Relaxed structures: Pt3Sn(111) on Li2CO3(001) (zabuyelite structure)

The metal film is strained to fit the substrate, and the learned potential PET-MAD placed it. DFT then relaxed the substrate's upper half and the film's two nearest planes, with the rest of the film rigid.

The substrate's slab alone (16 C, 32 Li and 48 O atoms), relaxed in r2SCAN+rVV10:
96
Lattice="9.6758 0 0 4.5889 8.5185 0 0 0 29.7328" pbc="T T F"
Li 3.178 2.327 5.521
Li 8.016 2.327 5.521
O 2.502 4.049 5.5
O 7.34 4.049 5.5
Li 5.473 6.586 5.521
Li 10.31 6.586 5.521
O 4.796 8.308 5.5
O 9.634 8.308 5.5
C 0.791 0.899 5.733
C 5.629 0.899 5.733
O 4.988 2.003 5.687
O 9.826 2.003 5.687
C 3.085 5.158 5.733
C 7.923 5.158 5.733
O 7.283 6.263 5.687
O 12.121 6.263 5.687
O 2.057 0.909 6.04
O 6.895 0.909 6.04
O 4.351 5.168 6.04
O 9.19 5.168 6.04
Li 5.601 3.711 6.153
Li 10.439 3.711 6.153
Li 7.896 7.97 6.153
Li 12.734 7.97 6.153
Li 2.318 1.071 8.017
Li 7.156 1.071 8.017
Li 4.613 5.33 8.017
Li 9.451 5.33 8.017
O 5.884 3.892 8.146
O 10.722 3.892 8.146
O 8.179 8.151 8.146
O 13.017 8.151 8.146
O 2.955 2.788 8.451
O 7.793 2.788 8.451
C 2.296 3.88 8.468
C 7.134 3.88 8.468
O 5.249 7.048 8.451
O 10.087 7.048 8.451
C 4.591 8.139 8.468
C 9.429 8.139 8.468
O 0.584 0.723 8.811
O 5.422 0.723 8.811
O 2.879 4.982 8.811
O 7.717 4.982 8.811
Li 4.756 2.534 8.936
Li 9.594 2.534 8.936
Li 7.05 6.793 8.936
Li 11.888 6.793 8.936
Li 0.983 0.893 10.752
Li 5.821 0.893 10.752
Li 3.278 5.152 10.752
Li 8.116 5.152 10.752
O 5.154 2.704 10.878
O 9.992 2.704 10.878
O 7.449 6.963 10.878
O 12.287 6.963 10.878
O 2.785 0.639 11.237
O 7.623 0.639 11.237
C 5.738 3.807 11.22
C 10.575 3.807 11.22
O 5.079 4.898 11.237
O 9.917 4.898 11.237
C 8.032 8.066 11.22
C 12.87 8.066 11.22
O 2.149 3.794 11.544
O 6.987 3.794 11.544
O 4.444 8.053 11.544
O 9.282 8.053 11.544
Li 3.422 2.356 11.672
Li 8.26 2.356 11.672
Li 5.717 6.615 11.672
Li 10.555 6.615 11.672
Li 2.436 3.979 13.531
Li 7.273 3.979 13.531
Li 4.73 8.238 13.531
Li 9.568 8.238 13.531
O 3.689 2.522 13.643
O 8.527 2.522 13.643
O 5.983 6.782 13.643
O 10.821 6.782 13.643
O 5.595 1.427 13.995
O 10.433 1.427 13.995
C 4.954 2.532 13.953
C 9.791 2.532 13.953
O 7.89 5.686 13.995
O 12.728 5.686 13.995
C 7.248 6.791 13.953
C 12.086 6.791 13.953
Li 2.567 1.105 14.166
Li 7.404 1.105 14.166
O 5.537 3.641 14.193
O 10.375 3.641 14.193
Li 4.861 5.364 14.166
Li 9.699 5.364 14.166
O 7.831 7.9 14.193
O 12.669 7.9 14.193

The strained film alone (36 Pt and 12 Sn atoms), relaxed in r2SCAN+rVV10:
48
Lattice="9.6758 0 0 4.5889 8.5185 0 0 0 29.7328" pbc="T T F"
Sn 6.561 0.713 16.093
Sn 11.316 3.553 16.093
Sn 6.395 6.392 16.093
Pt 1.717 0.715 16.322
Pt 4.109 2.138 16.321
Pt 8.943 2.122 16.316
Pt 6.472 3.554 16.322
Pt 4.022 4.961 16.316
Pt 8.864 4.978 16.321
Pt 11.226 6.394 16.322
Pt 8.777 7.801 16.316
Pt 13.619 7.817 16.321
Pt 4.944 0.734 18.613
Sn 9.774 0.738 18.56
Pt 2.474 2.164 18.619
Pt 7.312 2.15 18.614
Sn 4.853 3.578 18.56
Pt 9.699 3.573 18.613
Pt 7.229 5.003 18.619
Pt 12.067 4.99 18.614
Pt 4.778 6.413 18.613
Sn 9.608 6.417 18.56
Pt 7.146 7.829 18.614
Pt 11.984 7.843 18.619
Sn 3.31 0.761 20.932
Pt 8.148 0.761 20.932
Pt 5.687 2.181 20.932
Pt 10.525 2.181 20.932
Pt 3.227 3.601 20.932
Sn 8.065 3.601 20.932
Pt 5.604 5.02 20.932
Pt 10.442 5.02 20.932
Pt 7.982 6.44 20.932
Sn 12.82 6.44 20.932
Pt 5.521 7.86 20.932
Pt 10.359 7.86 20.932
Pt 1.697 0.761 23.247
Sn 6.535 0.761 23.247
Pt 4.075 2.181 23.247
Pt 8.913 2.181 23.247
Pt 6.452 3.601 23.247
Sn 11.29 3.601 23.247
Pt 3.992 5.02 23.247
Pt 8.83 5.02 23.247
Sn 6.369 6.44 23.247
Pt 11.207 6.44 23.247
Pt 8.747 7.86 23.247
Pt 13.585 7.86 23.247
